Relaxed point defects in H3Al29In6P36 (P3m1)

Each is one defect in a periodic cell, named by the atoms that it adds and removes. Nearby atoms may have rearranged, and its site needn't be the most stable one. Unless it was free, the lattice is the bulk crystal's, which may come from another functional.

One interstitial P atom (Al29H3In6P37, charge -1), loosely relaxed in r2SCAN:
75
Lattice="-5.8854 -10.1938 0 -11.7708 0 0 0 0 -12.8643" pbc="T T T"
Al -13.661 -10.174 -12.843
Al -7.946 -6.811 -12.823
Al -9.731 -3.686 -12.823
H -16.287 -9.254 -12.427
P -0.096 -0.059 -10.75
P -13.71 -10.145 -10.479
P -9.973 -10.145 -10.495
P -11.808 -6.811 -10.498
P -7.999 -6.758 -10.466
P -15.642 -6.748 -10.514
P -9.831 -3.566 -10.464
P -13.744 -3.533 -10.488
P -5.916 -3.404 -10.486
In -5.924 -8.029 -9.687
Al -13.734 -7.91 -9.695
Al -9.902 -7.932 -9.675
Al -11.802 -4.601 -9.663
Al -7.861 -4.544 -9.663
Al -3.945 -4.536 -9.688
In -9.935 -1.131 -9.657
Al -5.943 -1.133 -9.674
In -2.007 -1.14 -9.623
P -13.759 -7.932 -7.292
P -9.864 -7.936 -7.282
P -11.804 -4.546 -7.267
P -7.861 -4.513 -7.275
P -3.955 -4.506 -7.287
P -5.931 -1.14 -7.269
P -5.912 -7.905 -7.117
P -9.846 -1.144 -7.094
P -2.015 -1.135 -7.078
Al -11.814 -6.802 -6.457
Al -7.927 -6.77 -6.51
Al -3.914 -6.757 -6.49
Al -9.843 -3.438 -6.451
Al -5.911 -3.394 -6.451
Al -13.757 -10.184 -6.444
Al -9.885 -10.184 -6.443
Al -5.931 -10.184 -6.386
Al -1.989 -3.424 -6.44
P -8.114 -6.675 -4.153
P -13.701 -10.134 -4.057
P -9.992 -10.112 -4.074
P -11.837 -6.803 -4.053
P -15.574 -6.687 -4.123
P -13.729 -3.506 -4.07
P -9.859 -3.525 -4.078
P -5.996 -10.142 -4.04
P -5.919 -3.395 -4.041
In -5.97 -7.707 -3.415
Al -13.75 -7.915 -3.218
Al -9.918 -7.909 -3.228
Al -11.795 -4.586 -3.222
Al -7.892 -4.517 -3.242
Al -3.922 -4.494 -3.241
In -9.861 -1.147 -3.184
Al -5.943 -1.122 -3.231
In -2.126 -1.168 -3.091
P -16.673 -9.193 -0.933
P -5.853 -7.296 -0.899
P -7.781 -4.62 -0.851
P -3.849 -4.36 -0.85
H -6.08 -10.035 -0.811
P -9.831 -7.963 -0.833
P -13.729 -7.901 -0.825
P -11.775 -4.538 -0.825
P -5.887 -1.131 -0.839
P -9.482 -1.501 -0.668
P -1.913 -1.052 -0.617
Al -11.772 -6.794 -0.036
Al -3.796 -6.545 -0.019
Al -5.88 -3.389 -0.028
Al -1.922 -3.284 -0.001
H -10.678 -1.125 -0.014
Al -3.919 -0.05 -0.016

One interstitial P atom (Al29H3In6P37, charge -3), loosely relaxed in r2SCAN:
75
Lattice="-5.8854 -10.1938 0 -11.7708 0 0 0 0 -12.8643" pbc="T T T"
Al -15.673 -6.766 -12.812
Al -7.928 -6.772 -12.828
Al -13.73 -3.483 -12.813
Al -9.793 -3.537 -12.845
Al -4.017 -0.004 -12.831
P -11.792 -0.06 -10.775
P -13.654 -10.155 -10.512
P -9.919 -10.158 -10.465
P -15.609 -6.773 -10.456
P -11.801 -6.831 -10.517
P -8.011 -6.75 -10.471
P -9.831 -3.546 -10.467
P -5.911 -3.417 -10.469
P -13.721 -3.551 -10.448
In -5.935 -8.02 -9.691
Al -13.702 -7.938 -9.658
Al -9.893 -7.932 -9.651
Al -7.865 -4.553 -9.652
Al -3.94 -4.553 -9.653
Al -5.906 -1.145 -9.664
Al -11.779 -4.63 -9.638
In -9.873 -1.121 -9.631
In -1.922 -1.142 -9.602
P -13.729 -7.969 -7.288
P -9.847 -7.96 -7.268
P -7.843 -4.554 -7.271
P -3.962 -4.584 -7.29
P -5.887 -1.162 -7.281
P -5.93 -7.94 -7.18
P -11.781 -4.597 -7.246
P -9.795 -1.171 -7.083
P -1.963 -1.192 -7.062
Al -7.892 -6.829 -6.469
Al -5.875 -3.418 -6.481
Al -11.809 -6.85 -6.39
Al -13.767 -3.513 -6.408
Al -9.818 -3.475 -6.444
Al -11.767 -0.005 -6.36
Al -7.817 -0.002 -6.411
Al -3.947 -0.023 -6.438
Al -15.688 -6.881 -6.345
P -14.621 -5.922 -4.415
P -16 -8.211 -4.339
P -13.518 -10.18 -4.054
P -9.85 -10.189 -4.066
P -8.019 -6.788 -4.122
P -13.721 -3.623 -4.059
P -9.812 -3.607 -4.084
P -5.937 -3.348 -4.091
P -17.521 -9.991 -4.047
P -11.702 -6.925 -4.005
Al -13.822 -7.907 -3.325
Al -11.763 -4.669 -3.273
Al -7.824 -4.592 -3.283
In -9.733 -1.218 -3.338
Al -5.82 -1.153 -3.258
In -1.825 -1.201 -3.313
Al -9.793 -7.989 -3.235
Al -4.204 -4.624 -3.112
In -5.745 -6.824 -2.99
P -13.782 -7.93 -0.884
P -7.838 -4.566 -0.859
P -9.825 -7.965 -0.825
P -11.774 -4.564 -0.842
P -3.921 -4.518 -0.752
P -9.588 -1.308 -0.769
P -5.884 -1.178 -0.842
P -2.174 -1.263 -0.732
P -5.917 -7.778 -0.629
H -10.736 -0.638 -0.295
H -1.062 -0.595 -0.159
H -5.933 -9.086 -0.064
Al -11.808 -6.833 -0.065
Al -13.66 -10.171 -0.026
Al -5.903 -3.428 -0.001

One interstitial P atom (Al29H3In6P37, charge +2, atomic moments summing to 0.5 μB), loosely relaxed in r2SCAN:
75
Lattice="-5.8854 -10.1938 0 -11.7708 0 0 0 0 -12.8643" pbc="T T T"
P -16.376 -8.68 -11.943
H -0.525 -0.235 -11.779
P -15.589 -6.849 -10.65
P -9.824 -3.56 -10.552
P -5.912 -10.151 -10.479
P -13.632 -10.122 -10.528
P -9.925 -10.087 -10.532
P -11.778 -6.797 -10.542
P -8.032 -6.666 -10.523
P -13.733 -3.589 -10.539
P -5.905 -3.367 -10.528
Al -13.656 -7.919 -9.685
Al -9.878 -7.885 -9.662
Al -11.764 -4.607 -9.682
Al -7.847 -4.482 -9.672
Al -3.982 -4.504 -9.724
In -9.733 -1.224 -9.677
Al -5.877 -1.11 -9.697
In -2.134 -1.247 -9.586
In -6.055 -7.747 -9.505
P -13.705 -7.904 -7.308
P -9.779 -7.909 -7.285
P -11.744 -4.532 -7.314
P -7.807 -4.527 -7.292
P -3.932 -4.536 -7.338
P -5.877 -1.131 -7.317
P -9.79 -1.144 -7.152
P -1.986 -1.142 -7.086
P -5.863 -7.916 -7.031
Al -13.693 -10.166 -6.512
Al -9.86 -10.155 -6.477
Al -15.626 -6.762 -6.462
Al -11.741 -6.783 -6.506
Al -13.72 -3.458 -6.516
Al -9.781 -3.443 -6.498
Al -5.871 -3.378 -6.494
Al -7.866 -6.759 -6.417
Al -11.76 -0.032 -6.427
P -13.692 -3.571 -4.152
P -13.625 -10.103 -4.144
P -9.953 -10.075 -4.116
P -11.73 -6.785 -4.116
P -15.551 -6.725 -4.086
P -9.766 -3.583 -4.136
P -5.86 -3.36 -4.092
P -11.774 -0.06 -4.084
P -7.905 -6.746 -4.035
Al -13.638 -7.885 -3.314
Al -9.825 -7.88 -3.255
Al -11.734 -4.582 -3.292
Al -7.788 -4.524 -3.285
Al -3.905 -4.495 -3.321
In -9.713 -1.216 -3.323
In -2.09 -1.205 -3.342
Al -5.899 -1.094 -3.28
In -5.812 -7.933 -3.232
P -9.754 -7.882 -0.864
P -13.644 -7.828 -0.925
P -11.719 -4.499 -0.894
P -7.767 -4.514 -0.893
P -3.887 -4.291 -0.928
P -5.96 -1.051 -0.879
P -9.616 -1.26 -0.786
P -2.179 -1.167 -0.799
P -5.772 -7.704 -0.616
H -1.078 -0.321 -0.586
H -10.883 -0.737 -0.486
Al -15.491 -6.493 -0.233
Al -11.703 -6.746 -0.076
Al -9.736 -3.506 -0.054
Al -5.897 -3.297 -0.061
Al -9.943 -10.11 -0.041
Al -13.754 -10.038 -0.019
Al -7.861 -6.708 -0.009
Al -13.65 -3.398 -0.04

One interstitial P atom (Al29H3In6P37, charge -2, atomic moments summing to 0.4 μB), loosely relaxed in r2SCAN:
75
Lattice="-5.8854 -10.1938 0 -11.7708 0 0 0 0 -12.8643" pbc="T T T"
Al -5.913 -3.436 -12.862
Al -15.635 -6.781 -12.801
Al -7.964 -6.768 -12.808
Al -13.753 -3.515 -12.822
Al -9.812 -3.531 -12.833
Al -4.017 -0.022 -12.814
P -0.031 -0.035 -10.792
P -13.651 -10.161 -10.498
P -9.923 -10.159 -10.452
P -15.603 -6.772 -10.451
P -11.797 -6.834 -10.508
P -8.014 -6.74 -10.457
P -13.732 -3.549 -10.458
P -9.847 -3.534 -10.461
P -5.915 -3.425 -10.47
In -5.937 -8.01 -9.688
Al -13.697 -7.943 -9.655
Al -3.944 -4.549 -9.657
Al -5.906 -1.157 -9.653
Al -9.891 -7.933 -9.639
Al -11.791 -4.63 -9.641
Al -7.879 -4.538 -9.649
In -9.889 -1.103 -9.635
In -1.918 -1.136 -9.613
P -13.723 -7.97 -7.285
P -9.844 -7.956 -7.255
P -3.967 -4.562 -7.293
P -7.863 -4.533 -7.266
P -5.892 -1.168 -7.267
P -5.935 -7.917 -7.17
P -11.788 -4.592 -7.245
P -1.958 -1.178 -7.066
P -9.812 -1.147 -7.08
Al -7.899 -6.804 -6.478
Al -5.89 -3.424 -6.47
Al -15.68 -6.852 -6.402
Al -11.809 -6.844 -6.391
Al -13.768 -3.498 -6.424
Al -9.838 -3.45 -6.448
Al -7.822 -0.003 -6.411
Al -3.949 -0.025 -6.439
Al -5.891 -10.171 -6.347
P -15.886 -8.194 -4.377
P -14.603 -5.982 -4.439
P -8.039 -6.733 -4.113
P -13.706 -3.586 -4.061
P -9.858 -3.553 -4.081
P -5.932 -3.418 -4.062
P -7.614 -0.012 -4.053
P -3.967 -0.006 -4.061
P -5.784 -9.971 -4.019
P -11.666 -6.918 -4.002
Al -13.739 -7.93 -3.302
Al -11.771 -4.672 -3.254
Al -7.897 -4.543 -3.27
In -9.74 -1.171 -3.306
In -1.837 -1.184 -3.28
Al -9.778 -8.004 -3.217
Al -4.058 -4.557 -3.166
Al -5.808 -1.194 -3.244
In -5.786 -7.028 -3.065
P -13.766 -7.952 -0.876
P -7.856 -4.566 -0.851
P -9.822 -7.983 -0.815
P -11.782 -4.58 -0.834
P -3.948 -4.555 -0.784
P -5.881 -1.193 -0.835
P -9.598 -1.302 -0.749
P -2.172 -1.283 -0.712
P -5.919 -7.712 -0.634
H -5.919 -9.092 -0.38
H -10.728 -0.623 -0.24
H -1.065 -0.659 -0.085
Al -13.653 -10.191 -0.007
Al -11.801 -6.845 -0.049

One interstitial H atom (Al29H4In6P36, charge +1), loosely relaxed in r2SCAN:
75
Lattice="-5.8854 -10.1938 0 -11.7708 0 0 0 0 -12.8643" pbc="T T T"
Al -5.872 -3.38 -12.86
Al -13.628 -10.141 -12.842
Al -9.91 -10.133 -12.836
Al -15.603 -6.715 -12.841
Al -7.937 -6.712 -12.835
Al -13.739 -3.497 -12.839
Al -9.784 -3.502 -12.84
H -5.915 -10.182 -11.692
P -13.633 -10.11 -10.479
P -9.956 -10.083 -10.471
P -11.787 -6.788 -10.486
P -15.579 -6.732 -10.477
P -7.997 -6.695 -10.471
P -13.717 -3.55 -10.474
P -9.81 -3.547 -10.477
P -5.876 -3.383 -10.464
P -5.896 -10.189 -10.313
Al -13.688 -7.892 -9.636
Al -9.874 -7.871 -9.626
In -5.908 -7.786 -9.584
Al -11.763 -4.589 -9.63
Al -7.828 -4.501 -9.638
Al -3.926 -4.527 -9.648
In -9.711 -1.199 -9.578
In -2.103 -1.196 -9.593
Al -5.901 -1.123 -9.647
P -13.721 -7.911 -7.253
P -7.821 -4.506 -7.252
P -3.928 -4.511 -7.26
P -5.879 -1.129 -7.26
P -9.814 -7.906 -7.246
P -11.763 -4.528 -7.248
P -5.882 -7.887 -7.056
P -1.983 -1.134 -7.064
P -9.786 -1.13 -7.048
Al -13.687 -10.161 -6.437
Al -9.852 -10.158 -6.436
Al -5.889 -10.18 -6.393
Al -15.652 -6.756 -6.436
Al -11.773 -6.783 -6.443
Al -7.885 -6.75 -6.435
Al -13.733 -3.436 -6.436
Al -9.797 -3.434 -6.438
Al -5.874 -3.38 -6.438
P -13.633 -10.114 -4.067
P -9.952 -10.085 -4.065
P -15.579 -6.732 -4.066
P -7.997 -6.697 -4.066
P -13.72 -3.549 -4.066
P -9.806 -3.548 -4.069
P -5.905 -10.186 -4.043
P -11.786 -6.786 -4.045
P -5.876 -3.38 -4.032
In -5.91 -7.829 -3.255
In -9.756 -1.176 -3.254
In -2.067 -1.175 -3.263
Al -13.696 -7.898 -3.23
Al -9.864 -7.878 -3.223
Al -11.763 -4.577 -3.226
Al -7.831 -4.508 -3.231
Al -3.921 -4.531 -3.24
Al -5.897 -1.115 -3.239
P -13.72 -7.912 -0.831
P -9.815 -7.907 -0.825
P -11.762 -4.527 -0.827
P -7.813 -4.507 -0.832
P -3.929 -4.508 -0.838
P -5.876 -1.133 -0.838
P -5.886 -7.647 -0.716
P -9.579 -1.257 -0.715
P -2.187 -1.249 -0.72
H -5.862 -8.998 -0.317
H -10.738 -0.571 -0.305
H -1.019 -0.578 -0.344
Al -11.773 -6.782 -0.017

One interstitial H atom (Al29H4In6P36, charge -1), loosely relaxed in r2SCAN:
75
Lattice="-5.8854 -10.1938 0 -11.7708 0 0 0 0 -12.8643" pbc="T T T"
Al -9.78 -3.457 -12.854
Al -13.746 -3.445 -12.86
Al -13.36 -10.021 -12.775
Al -10.2 -10.005 -12.766
Al -15.614 -6.728 -12.845
Al -7.922 -6.723 -12.839
H -11.771 -9.147 -12.3
P -0.016 -0.021 -10.786
P -15.591 -6.762 -10.476
P -11.774 -6.801 -10.487
P -7.962 -6.739 -10.473
P -13.72 -3.534 -10.483
P -9.81 -3.536 -10.479
P -5.875 -3.396 -10.476
P -13.651 -10.151 -10.433
P -9.906 -10.136 -10.422
In -5.895 -8.012 -9.671
Al -13.678 -7.918 -9.662
Al -9.863 -7.907 -9.657
Al -11.766 -4.591 -9.67
Al -7.838 -4.528 -9.675
Al -3.914 -4.543 -9.674
In -9.881 -1.121 -9.667
In -1.92 -1.126 -9.659
Al -5.887 -1.127 -9.641
P -13.717 -7.924 -7.268
P -9.808 -7.915 -7.265
P -11.758 -4.532 -7.267
P -7.828 -4.521 -7.279
P -3.92 -4.525 -7.276
P -5.878 -1.155 -7.252
P -5.882 -7.935 -7.106
P -9.802 -1.143 -7.105
P -1.957 -1.14 -7.096
Al -13.707 -10.186 -6.467
Al -9.829 -10.178 -6.468
Al -15.67 -6.781 -6.477
Al -11.768 -6.788 -6.463
Al -7.864 -6.772 -6.471
Al -5.877 -3.412 -6.457
Al -13.725 -3.429 -6.447
Al -9.796 -3.429 -6.444
Al -11.765 -0.014 -6.367
P -13.629 -10.12 -4.101
P -9.937 -10.099 -4.102
P -11.784 -6.779 -4.067
P -15.588 -6.738 -4.108
P -7.976 -6.721 -4.101
P -13.719 -3.54 -4.068
P -9.811 -3.54 -4.064
P -5.877 -3.412 -4.06
P -11.787 -0.036 -4.008
Al -13.701 -7.899 -3.27
Al -9.858 -7.886 -3.262
Al -5.889 -1.136 -3.293
In -5.9 -7.865 -3.245
Al -11.767 -4.576 -3.192
Al -7.84 -4.533 -3.244
Al -3.914 -4.544 -3.244
In -9.727 -1.175 -3.159
In -2.082 -1.177 -3.16
P -13.765 -7.885 -0.898
P -9.771 -7.873 -0.889
P -5.888 -1.253 -0.934
P -11.759 -4.538 -0.802
P -7.825 -4.532 -0.848
P -3.926 -4.53 -0.845
P -5.883 -7.673 -0.717
P -9.461 -1.198 -0.651
P -2.319 -1.175 -0.647
H -5.861 -8.993 -0.219
H -10.65 -0.572 -0.219
H -1.127 -0.549 -0.217
Al -11.771 -6.915 -0.015
Al -5.882 -3.426 -0.019

In in place of one Al atom (Al28H3In7P36, charge -2), relaxed in r2SCAN:
74
Lattice="-5.8854 -10.1938 0 -11.7708 0 0 0 0 -12.8643" pbc="T T T"
Al -7.948 -6.726 -12.854
Al -9.766 -3.526 -12.857
Al -15.586 -6.758 -12.847
Al -13.752 -3.5 -12.841
In -15.091 -9.498 -12.34
P -11.664 -0.007 -10.803
P -9.912 -10.123 -10.495
P -11.763 -6.81 -10.5
P -15.537 -6.701 -10.47
P -7.938 -6.741 -10.482
P -13.692 -3.51 -10.469
P -9.775 -3.533 -10.475
P -5.854 -3.391 -10.492
P -13.622 -10.149 -10.321
In -5.831 -7.973 -9.709
Al -9.84 -7.907 -9.683
Al -11.738 -4.597 -9.686
Al -7.798 -4.529 -9.678
Al -3.895 -4.502 -9.651
In -1.883 -1.073 -9.701
Al -13.668 -7.92 -9.617
In -9.821 -1.139 -9.552
Al -5.859 -1.141 -9.649
P -9.785 -7.924 -7.283
P -11.743 -4.531 -7.286
P -7.792 -4.522 -7.275
P -3.9 -4.494 -7.252
P -13.694 -7.89 -7.229
P -5.844 -1.145 -7.247
P -5.855 -7.916 -7.131
P -1.949 -1.134 -7.113
P -9.786 -1.151 -7.022
Al -13.666 -10.166 -6.453
Al -15.653 -6.752 -6.458
Al -11.729 -6.777 -6.459
Al -7.847 -6.777 -6.47
Al -9.775 -3.461 -6.454
Al -9.812 -10.179 -6.437
Al -5.882 -10.185 -6.386
Al -13.7 -3.415 -6.44
Al -5.853 -3.384 -6.421
P -13.563 -10.097 -4.088
P -9.919 -10.107 -4.065
P -11.737 -6.779 -4.077
P -15.568 -6.71 -4.097
P -7.971 -6.719 -4.093
P -9.78 -3.58 -4.097
P -13.689 -3.529 -4.056
P -17.636 -10.188 -4.043
P -5.861 -3.385 -4.027
Al -13.665 -7.861 -3.25
In -9.673 -1.193 -3.306
Al -9.842 -7.899 -3.218
In -5.879 -7.829 -3.237
Al -11.738 -4.586 -3.205
Al -7.812 -4.531 -3.224
Al -3.898 -4.52 -3.212
In -2.02 -1.154 -3.189
Al -5.864 -1.124 -3.137
P -13.668 -7.744 -0.936
P -9.817 -7.944 -0.827
P -11.747 -4.533 -0.814
P -7.791 -4.523 -0.831
P -3.947 -4.518 -0.827
P -9.819 -1.366 -0.826
H -11.217 -1.184 -0.765
P -6.083 -1.094 -0.819
P -5.915 -7.653 -0.718
P -2.254 -1.236 -0.665
H -6.025 -9.005 -0.33
Al -11.766 -6.786 -0.052
Al -5.858 -3.288 -0.057
H -1.167 -0.527 -0.095
Al -4.199 -0.013 -0.013

In in place of one P atom (Al29H3In7P35, charge +2), loosely relaxed in r2SCAN:
74
Lattice="-5.8854 -10.1938 0 -11.7708 0 0 0 0 -12.8643" pbc="T T T"
Al -9.93 -10.107 -12.823
Al -15.629 -6.725 -12.832
Al -7.955 -6.701 -12.821
Al -13.737 -3.488 -12.829
Al -5.874 -3.384 -12.837
P -13.561 -10.101 -10.535
P -9.925 -10.066 -10.451
P -11.805 -6.789 -10.466
P -15.581 -6.732 -10.452
P -13.712 -3.561 -10.451
P -9.789 -3.628 -10.527
P -8.003 -6.719 -10.446
P -5.852 -3.391 -10.438
P -11.705 -0.052 -10.256
In -5.911 -7.81 -9.666
In -9.551 -1.301 -9.739
In -2.084 -1.2 -9.668
Al -13.698 -7.907 -9.628
Al -9.891 -7.863 -9.602
Al -11.758 -4.593 -9.62
Al -7.799 -4.525 -9.636
Al -3.912 -4.535 -9.598
Al -5.859 -1.128 -9.647
Al -11.649 -0.071 -7.904
P -7.767 -4.556 -7.256
P -5.816 -1.155 -7.26
P -13.718 -7.933 -7.247
P -9.823 -7.897 -7.232
P -11.745 -4.535 -7.244
P -3.895 -4.543 -7.202
P -9.677 -1.212 -7.17
P -1.88 -1.1 -6.961
P -5.871 -8.024 -6.939
Al -13.629 -10.181 -6.458
Al -9.754 -3.499 -6.452
Al -9.823 -10.132 -6.426
Al -15.641 -6.808 -6.378
Al -11.789 -6.784 -6.427
Al -7.892 -6.789 -6.397
Al -13.69 -3.439 -6.396
Al -5.847 -3.4 -6.415
In -11.682 -0.07 -5.042
P -13.581 -10.105 -4.087
P -10.011 -10.017 -4.064
P -9.782 -3.645 -4.09
P -3.95 -6.811 -3.996
P -11.901 -6.742 -4.039
P -8.084 -6.68 -4.043
P -13.715 -3.401 -4.012
P -5.873 -3.385 -4.018
In -9.707 -1.251 -3.407
Al -13.771 -7.904 -3.209
Al -9.975 -7.81 -3.206
Al -11.792 -4.543 -3.212
Al -7.805 -4.525 -3.205
Al -3.937 -4.526 -3.199
Al -5.885 -1.137 -3.214
In -6.174 -8.031 -3.145
In -2.091 -0.929 -3.14
P -13.742 -7.909 -0.817
P -9.844 -7.883 -0.809
P -11.774 -4.525 -0.819
P -7.811 -4.5 -0.821
P -3.931 -4.507 -0.803
P -9.643 -1.229 -0.807
P -5.875 -1.144 -0.826
P -5.919 -7.709 -0.627
P -2.156 -1.198 -0.621
H -10.784 -0.549 -0.338
H -1.023 -0.535 -0.096
Al -13.655 -10.153 -0.036
H -5.919 -8.995 -0.038
Al -11.799 -6.776 0.001
Al -9.794 -3.481 -0.026

In in place of one P atom (Al29H3In7P35, charge +4), loosely relaxed in r2SCAN:
74
Lattice="-5.8854 -10.1938 0 -11.7708 0 0 0 0 -12.8643" pbc="T T T"
Al -11.782 -6.791 -12.854
Al -13.633 -10.135 -12.815
Al -9.92 -10.127 -12.837
Al -15.603 -6.719 -12.821
Al -7.957 -6.715 -12.827
Al -13.738 -3.509 -12.83
Al -9.802 -3.52 -12.817
Al -5.884 -3.389 -12.831
P -9.97 -10.072 -10.469
P -11.799 -6.799 -10.468
P -15.56 -6.723 -10.453
P -8.03 -6.689 -10.457
P -13.711 -3.583 -10.461
P -13.602 -10.109 -10.445
P -9.803 -3.599 -10.444
P -5.872 -3.388 -10.438
P -0.015 -0.01 -10.358
In -5.918 -7.759 -9.74
In -9.677 -1.237 -9.73
In -2.141 -1.225 -9.734
Al -13.686 -7.895 -9.61
Al -9.892 -7.874 -9.609
Al -11.767 -4.615 -9.607
Al -7.804 -4.509 -9.609
Al -3.93 -4.522 -9.622
Al -5.883 -1.143 -9.622
Al -11.773 -0.005 -8.026
P -13.713 -7.915 -7.24
P -9.825 -7.905 -7.24
P -11.758 -4.549 -7.239
P -7.815 -4.514 -7.229
P -3.933 -4.519 -7.235
P -5.882 -1.149 -7.238
P -5.889 -7.979 -6.991
P -9.864 -1.102 -6.964
P -1.926 -1.106 -7.015
Al -13.685 -10.149 -6.457
Al -9.86 -10.141 -6.456
Al -15.634 -6.776 -6.45
Al -13.712 -3.46 -6.459
Al -11.773 -6.792 -6.423
Al -7.908 -6.768 -6.44
Al -9.812 -3.462 -6.445
Al -5.874 -3.392 -6.408
In -5.911 -10.179 -5.223
P -13.59 -10.076 -4.077
P -9.935 -10.075 -4.074
P -15.54 -6.743 -4.066
P -7.994 -6.744 -4.063
P -13.695 -3.569 -4.077
P -9.824 -3.584 -4.072
P -11.774 -6.792 -4.032
P -5.886 -3.393 -4.01
Al -13.661 -7.881 -3.168
Al -9.876 -7.88 -3.177
In -5.885 -7.728 -3.164
Al -11.764 -4.609 -3.172
Al -7.822 -4.537 -3.201
Al -3.946 -4.508 -3.188
Al -5.867 -1.151 -3.191
In -2.127 -1.227 -3.197
In -9.505 -1.31 -3.146
P -13.73 -7.918 -0.793
P -9.827 -7.905 -0.8
P -11.767 -4.54 -0.795
P -7.825 -4.507 -0.814
P -3.942 -4.51 -0.808
P -5.89 -1.145 -0.807
P -2.139 -1.224 -0.66
P -5.893 -7.719 -0.637
P -9.63 -1.238 -0.637
H -10.8 -0.536 -0.307
H -0.994 -0.556 -0.171
H -5.871 -9.041 -0.148

In in place of one P atom (Al29H3In7P35, charge -2), loosely relaxed in r2SCAN:
74
Lattice="-5.8854 -10.1938 0 -11.7708 0 0 0 0 -12.8643" pbc="T T T"
Al -9.958 -10.171 -12.843
Al -15.532 -6.879 -12.778
Al -8.039 -6.818 -12.771
Al -13.8 -3.56 -12.847
P -5.886 -10.06 -10.825
P -13.629 -10.111 -10.498
P -9.93 -10.085 -10.47
P -11.775 -6.764 -10.492
P -13.697 -3.465 -10.475
P -9.811 -3.471 -10.492
P -5.869 -3.39 -10.467
P -15.523 -6.674 -10.399
P -8.024 -6.656 -10.387
Al -11.751 -4.548 -9.667
Al -5.89 -1.119 -9.666
In -9.886 -1.043 -9.708
In -1.894 -1.029 -9.694
Al -13.666 -7.888 -9.645
Al -9.876 -7.863 -9.626
In -5.888 -7.864 -9.649
Al -7.859 -4.463 -9.628
Al -3.88 -4.475 -9.628
P -13.687 -7.918 -7.263
P -11.75 -4.516 -7.265
P -5.858 -1.13 -7.261
P -9.816 -7.915 -7.246
P -7.812 -4.475 -7.244
P -3.903 -4.474 -7.243
P -5.866 -7.877 -7.1
P -9.782 -1.107 -7.133
P -1.946 -1.101 -7.123
Al -13.684 -10.17 -6.452
Al -15.631 -6.748 -6.472
Al -7.873 -6.744 -6.462
Al -17.632 -10.162 -6.393
Al -9.818 -10.166 -6.431
Al -11.759 -6.774 -6.437
Al -13.706 -3.389 -6.433
Al -9.791 -3.396 -6.445
Al -5.861 -3.375 -6.413
P -17.6 -10.101 -4.076
P -13.592 -10.117 -4.085
P -9.909 -10.115 -4.051
P -15.53 -6.717 -4.139
P -7.989 -6.718 -4.129
P -13.704 -3.496 -4.054
P -9.793 -3.529 -4.076
P -11.767 -6.78 -4.047
P -5.867 -3.408 -4.009
Al -13.69 -7.89 -3.245
Al -9.836 -7.879 -3.241
Al -11.754 -4.562 -3.232
Al -7.845 -4.564 -3.223
Al -3.885 -4.563 -3.233
In -9.725 -1.162 -3.201
Al -5.874 -1.135 -3.225
In -1.938 -1.103 -3.219
In -5.869 -7.728 -3.056
H -5.869 -9.843 -1.079
P -13.644 -7.964 -0.852
P -9.903 -7.945 -0.845
P -7.85 -4.602 -0.82
P -3.948 -4.646 -0.826
P -11.774 -4.535 -0.83
P -5.904 -1.206 -0.83
H -11.028 -0.191 -0.771
P -2.25 -1.318 -0.691
P -9.687 -1.237 -0.697
In -5.917 -8.137 -0.333
Al -11.779 -6.799 -0.037
Al -9.776 -3.454 -0.013
Al -5.891 -3.478 -0.017
H -1.149 -0.749 -0.018
Al -7.812 -0.022 -0.021

In in place of one P atom (Al29H3In7P35, charge +3, atomic moments summing to 0.5 μB), loosely relaxed in r2SCAN:
74
Lattice="-5.8854 -10.1938 0 -11.7708 0 0 0 0 -12.8643" pbc="T T T"
Al -11.784 -6.792 -12.858
Al -13.646 -10.149 -12.85
Al -9.917 -10.121 -12.828
Al -15.616 -6.727 -12.845
Al -7.938 -6.714 -12.837
Al -13.727 -3.509 -12.825
Al -9.79 -3.499 -12.843
Al -5.876 -3.387 -12.833
P -13.597 -10.11 -10.477
P -9.951 -10.075 -10.457
P -11.795 -6.799 -10.468
P -15.564 -6.724 -10.471
P -8.018 -6.694 -10.465
P -13.705 -3.569 -10.452
P -9.799 -3.592 -10.471
P -5.862 -3.386 -10.439
P -11.764 -0.004 -10.296
In -5.913 -7.75 -9.698
In -9.649 -1.246 -9.701
In -2.114 -1.212 -9.689
Al -13.69 -7.9 -9.624
Al -9.883 -7.871 -9.611
Al -11.757 -4.609 -9.614
Al -7.805 -4.508 -9.626
Al -3.92 -4.527 -9.622
Al -5.879 -1.134 -9.629
Al -17.627 -10.191 -7.951
P -13.714 -7.92 -7.249
P -9.818 -7.901 -7.24
P -11.746 -4.549 -7.243
P -7.798 -4.516 -7.247
P -3.916 -4.517 -7.233
P -5.86 -1.143 -7.242
P -5.88 -7.963 -6.991
P -9.812 -1.128 -7.015
P -1.9 -1.102 -6.968
Al -13.668 -10.155 -6.443
Al -9.841 -10.136 -6.444
Al -15.63 -6.775 -6.431
Al -11.775 -6.795 -6.426
Al -7.903 -6.761 -6.427
Al -13.697 -3.456 -6.445
Al -9.791 -3.473 -6.436
Al -5.862 -3.389 -6.412
In -11.72 -0.009 -5.083
P -13.615 -10.11 -4.067
P -9.961 -10.057 -4.065
P -8.039 -6.689 -4.063
P -13.693 -3.562 -4.063
P -9.801 -3.614 -4.072
P -15.595 -6.755 -4.05
P -11.819 -6.801 -4.035
P -5.874 -3.388 -4.014
In -9.718 -1.259 -3.261
Al -13.709 -7.907 -3.189
Al -9.897 -7.853 -3.186
In -5.987 -7.838 -3.228
Al -11.752 -4.613 -3.187
Al -7.815 -4.517 -3.2
Al -3.945 -4.526 -3.193
In -2.18 -1.224 -3.175
Al -5.893 -1.147 -3.195
P -13.73 -7.919 -0.805
P -9.824 -7.899 -0.801
P -11.759 -4.541 -0.802
P -7.813 -4.503 -0.815
P -3.931 -4.505 -0.808
P -5.879 -1.143 -0.81
P -5.897 -7.715 -0.682
P -9.639 -1.234 -0.708
P -2.143 -1.224 -0.642
H -5.876 -9.025 -0.15
H -10.778 -0.554 -0.236
H -0.987 -0.553 -0.181
